Relaxed structures: P-4m2 Si3Ge(112) [diamond structure (110)] on P43212 SiO2(101)

2 cells of Si3Ge(112) on 1 of SiO2(101), with [11-1] along [010]; the film is strained by +4.4% and −3.0% in the plane and −0.9% along its normal. The learned potential PET-MAD placed the film on the substrate, for up to three pairs of terminations. DFT then relaxed up to 6 Å on each side of the interface, with the rest of the substrate held and the rest of the film rigid, and the same atoms of each slab alone.

The interface (Ge24H8O96Si120), relaxed in r2SCAN+rVV10:
248
Lattice="7.5179 0 0 0 11.4189 0 0 0 60.48" pbc="T T F"
O 4.802 4.947 7.381
O 7.365 4.932 7.913
O 0.718 2.554 8.254
Si 3.977 3.88 8.338
O 4.079 2.35 8.403
O 2.491 4.572 8.372
Si 5.935 5.518 8.359
O 2.805 8.745 8.361
Si 1.001 4.132 8.676
O 6.124 7.071 8.666
Si 0.653 1.101 8.821
O 6.759 0.431 8.876
O 1.96 0.378 9.217
O 5.064 4.58 9.699
Si 2.395 8.376 9.815
O 6.465 9.445 9.842
Si 6.85 7.88 9.915
O 0.909 7.635 10.001
O 4.428 11.128 9.962
Si 6.002 10.952 10.063
O 0.717 4.33 10.22
Si 2.891 11.152 10.44
O 3.453 7.432 10.675
O 2.282 9.733 10.808
O 6.136 7.187 11.191
O 6.557 0.234 11.421
Si 4.949 4.213 11.387
O 2.696 0.737 11.678
O 3.926 3.03 11.737
Si 4.599 7.084 11.726
Si 0.458 4.167 11.786
O 6.406 3.813 11.915
O 4.383 5.519 12.115
O 1.307 2.899 12.276
Si 2.738 2.153 12.434
O 0.865 5.542 12.481
Si 6.617 11.34 13.024
O 4.639 7.941 13.062
O 0.436 10.481 13.275
O 5.306 10.478 13.386
O 0.942 7.956 13.652
O 2.869 9.746 13.835
O 6.638 1.254 13.917
Si 0.9 6.368 13.868
Si 4.401 9.269 13.935
O 2.817 1.837 14.01
Si 1.319 9.447 14.124
O 2.212 5.895 14.673
O 7.082 6.005 14.685
O 6.494 3.496 15.193
Si 6.876 1.942 15.35
O 4.649 5.352 15.339
O 4.783 8.908 15.454
Si 2.44 2.106 15.551
Si 6.199 5.026 15.597
O 1.024 9.643 15.694
O 0.89 1.78 15.809
Si 3.117 5.19 15.798
O 2.735 3.636 15.955
O 3.323 1.127 16.463
O 5.971 1.237 16.475
Si 5.078 9.104 17.025
O 6.575 5.295 17.138
O 2.878 5.878 17.231
Si 0.642 9.282 17.213
Si 4.659 0.764 17.28
O 6.628 8.805 17.313
O 4.701 10.595 17.496
O 1.547 8.072 17.762
O 4.195 8.07 17.873
Si 2.858 7.211 18.124
O 0.88 10.61 18.086
O 4.639 1.471 18.721
Si 6.617 4.87 18.682
O 0.436 4.011 18.933
O 5.306 4.009 19.044
O 0.942 1.486 19.311
O 2.869 3.277 19.494
Si 0.9 11.318 19.526
Si 4.401 2.8 19.594
O 6.638 6.204 19.576
O 2.817 6.786 19.669
Si 1.319 2.977 19.782
O 2.212 10.845 20.332
O 7.082 10.955 20.344
O 6.494 8.445 20.852
Si 6.876 6.892 21.008
O 4.649 10.302 20.998
O 4.783 2.438 21.112
Si 2.44 7.055 21.21
Si 6.199 9.976 21.256
O 1.024 3.174 21.353
O 0.89 6.729 21.468
Si 3.117 10.139 21.457
O 2.735 8.586 21.613
O 3.323 6.076 22.121
O 5.971 6.186 22.134
Si 5.078 2.635 22.683
O 6.575 10.245 22.796
Si 0.642 2.812 22.872
Si 4.659 5.713 22.939
O 2.878 10.827 22.89
O 6.628 2.335 22.972
O 4.701 4.125 23.155
O 1.547 1.603 23.421
O 4.195 1.601 23.532
O 0.88 4.141 23.745
Si 2.858 0.742 23.783
O 0.24 8.463 24.21
O 4.64 6.512 24.327
Si 6.673 9.667 24.297
O 2.744 8.321 24.945
O 5.267 9.051 24.851
Si 1.289 4.61 25.238
Si 4.262 7.821 25.18
O 7.158 10.889 25.24
O 2.904 0.234 25.304
O 1.213 6.218 25.287
Si 1.245 7.827 25.297
O 2.812 4.068 25.483
O 0.269 4.037 26.366
O 6.643 1.693 26.6
Si 7.242 0.193 26.685
O 4.33 7.29 26.7
O 0.691 8.405 26.723
Si 3.578 3.606 26.846
Si 2.776 0.55 26.875
O 5.189 3.823 26.89
O 3.22 2.07 27.151
Si 6.671 3.201 27.189
O 1.232 0.28 27.255
O 6.359 10.763 27.722
O 3.733 11.021 27.756
O 2.878 4.505 27.968
O 6.511 6.84 28.089
Si 0.381 7.693 28.147
Si 4.974 7.354 28.163
O 1.653 6.756 28.371
Si 5.021 10.488 28.579
O 4.84 8.866 28.689
O 7.062 3.181 28.784
Si 2.662 5.694 29.026
O 4.139 6.415 29.194
O 0.203 8.713 29.355
Si 7.292 3.66 30.368
Ge 3.629 3.003 30.521
Si 1.713 10.942 30.602
Si 7.487 9.408 30.835
Si 1.868 4.646 30.878
Si 5.458 10.648 30.873
Si 5.291 4.577 31.125
Ge 3.418 9.533 31.302
Si 7.378 2.161 32.412
Si 5.486 6.357 32.642
Si 7.361 7.78 32.555
Ge 1.794 0.731 32.678
Si 5.558 0.716 32.678
Ge 1.663 6.242 32.66
Si 3.556 7.666 32.698
Si 3.721 2.124 32.758
Ge 7.365 3.472 34.497
Si 3.609 9.239 34.545
Ge 7.387 9.178 34.54
Si 5.515 10.654 34.534
Si 3.626 3.538 34.606
Si 1.729 4.918 34.622
Si 5.491 4.95 34.569
Si 1.736 10.677 34.575
Si 1.742 0.647 36.482
Ge 5.488 0.659 36.495
Si 3.588 2.106 36.473
Si 7.403 2.082 36.504
Si 1.742 6.357 36.482
Ge 5.488 6.368 36.495
Si 3.588 7.816 36.473
Si 7.403 7.792 36.504
Ge 3.617 3.513 38.416
Si 7.389 3.502 38.403
Si 5.532 4.937 38.425
Si 1.718 4.961 38.394
Ge 3.617 9.223 38.416
Si 7.389 9.211 38.403
Si 5.532 10.646 38.425
Si 1.718 10.671 38.394
Si 5.519 0.647 40.324
Ge 1.746 0.659 40.337
Si 3.661 2.082 40.345
Si 7.365 2.106 40.315
Ge 1.746 6.368 40.337
Si 5.519 6.357 40.324
Si 3.661 7.792 40.345
Si 7.365 7.816 40.315
Si 3.648 3.502 42.245
Si 5.494 4.961 42.236
Si 3.648 9.211 42.245
Si 5.494 10.671 42.236
Ge 7.394 3.513 42.258
Si 1.791 4.937 42.266
Ge 7.394 9.223 42.258
Si 1.791 10.646 42.266
Si 1.777 0.647 44.165
Ge 5.523 0.659 44.178
Si 3.623 2.106 44.157
Si 7.438 2.082 44.187
Si 1.777 6.357 44.165
Ge 5.523 6.368 44.178
Si 3.623 7.816 44.157
Si 7.438 7.792 44.187
Ge 3.652 3.513 46.099
Si 7.424 3.502 46.086
Si 5.567 4.937 46.108
Si 1.753 4.961 46.077
Ge 3.652 9.223 46.099
Si 7.424 9.211 46.086
Si 5.567 10.646 46.108
Si 1.753 10.671 46.077
Si 5.537 0.644 48
Ge 1.768 0.658 48.016
Si 3.683 2.083 48.026
Si 7.386 2.097 47.987
Ge 1.768 6.367 48.016
Si 5.537 6.354 48
Si 3.683 7.793 48.026
Si 7.386 7.807 47.987
Si 3.655 3.509 49.907
Ge 7.403 3.505 49.933
Si 1.795 4.93 49.939
Si 5.507 4.947 49.903
Si 3.655 9.219 49.907
Ge 7.403 9.215 49.933
Si 1.795 10.64 49.939
Si 5.507 10.657 49.903
Si 1.789 0.668 51.789
Ge 5.511 0.677 51.801
Si 7.432 2.039 51.819
Si 3.627 2.097 51.784
Si 1.789 6.378 51.789
Ge 5.511 6.386 51.801
Si 7.432 7.748 51.819
Si 3.627 7.806 51.784
H 3.619 2.909 53.038
H 3.619 8.618 53.038
H 7.43 2.865 53.064
H 5.476 5.529 53.078
H 1.824 5.579 53.052
H 7.43 8.574 53.064
H 5.476 11.238 53.078
H 1.824 11.289 53.052

The strained slab of P-4m2 Si3Ge(112) [diamond structure (110)] alone (Ge24H8Si72), relaxed in r2SCAN+rVV10:
104
Lattice="7.5179 0 0 0 11.4189 0 0 0 35.84" pbc="T T F"
Ge 3.639 3.249 6.628
Ge 3.639 8.958 6.628
Si 7.347 3.436 6.893
Si 7.347 9.145 6.892
Si 1.793 4.481 7.469
Si 5.427 4.546 7.5
Si 1.793 10.19 7.468
Si 5.427 10.256 7.5
Ge 1.763 0.674 8.842
Si 7.344 2.042 8.794
Si 3.628 2.15 8.838
Ge 1.763 6.384 8.842
Si 7.344 7.751 8.794
Si 3.628 7.86 8.838
Si 5.449 0.685 8.881
Si 5.449 6.395 8.881
Ge 7.368 3.446 10.758
Si 3.601 3.481 10.779
Si 1.741 4.91 10.79
Si 5.467 4.905 10.764
Si 3.601 9.19 10.779
Ge 7.368 9.155 10.758
Si 1.741 10.62 10.79
Si 5.468 10.615 10.764
Si 1.729 0.614 12.697
Ge 5.475 0.625 12.71
Si 7.39 2.049 12.719
Si 3.576 2.073 12.688
Si 1.729 6.323 12.697
Ge 5.475 6.335 12.71
Si 3.576 7.782 12.688
Si 7.39 7.758 12.719
Ge 3.604 3.48 14.631
Si 7.377 3.468 14.618
Si 1.705 4.928 14.609
Si 5.519 4.903 14.639
Ge 3.604 9.189 14.631
Si 7.377 9.178 14.618
Si 1.705 10.637 14.609
Si 5.519 10.613 14.639
Si 5.506 0.614 16.539
Si 7.352 2.073 16.53
Si 5.506 6.323 16.539
Si 7.352 7.782 16.53
Ge 1.734 0.625 16.552
Si 3.649 2.049 16.56
Ge 1.734 6.335 16.552
Si 3.649 7.758 16.56
Si 3.635 3.468 18.459
Ge 7.381 3.48 18.472
Si 1.778 4.903 18.481
Si 5.481 4.928 18.451
Si 3.635 9.178 18.459
Ge 7.381 9.189 18.472
Si 1.778 10.613 18.481
Si 5.481 10.637 18.451
Si 1.765 0.614 20.38
Ge 5.51 0.625 20.393
Si 7.425 2.049 20.402
Si 3.611 2.073 20.372
Si 1.765 6.323 20.38
Ge 5.51 6.335 20.393
Si 3.611 7.782 20.372
Si 7.425 7.758 20.402
Ge 3.64 3.48 22.314
Si 7.412 3.468 22.301
Si 1.74 4.928 22.292
Si 5.555 4.903 22.323
Ge 3.64 9.189 22.314
Si 7.412 9.178 22.301
Si 1.74 10.637 22.292
Si 5.555 10.613 22.323
Ge 1.756 0.624 24.231
Si 5.525 0.611 24.215
Si 3.67 2.05 24.241
Si 7.373 2.064 24.202
Ge 1.756 6.334 24.231
Si 5.525 6.32 24.215
Si 3.67 7.759 24.241
Si 7.373 7.773 24.202
Si 3.643 3.476 26.122
Ge 7.391 3.472 26.148
Si 5.494 4.914 26.118
Si 3.643 9.185 26.122
Ge 7.391 9.181 26.148
Si 5.494 10.623 26.118
Si 1.782 4.897 26.154
Si 1.782 10.606 26.154
Si 1.776 0.634 28.004
Ge 5.498 0.643 28.016
Si 7.419 2.005 28.034
Si 3.614 2.063 27.999
Si 1.776 6.344 28.004
Ge 5.498 6.353 28.016
Si 7.419 7.715 28.034
Si 3.614 7.773 27.999
H 7.417 2.831 29.279
H 3.606 2.875 29.252
H 1.812 5.546 29.267
H 5.464 5.495 29.293
H 7.417 8.541 29.279
H 3.606 8.585 29.252
H 5.464 11.204 29.293
H 1.812 11.255 29.267
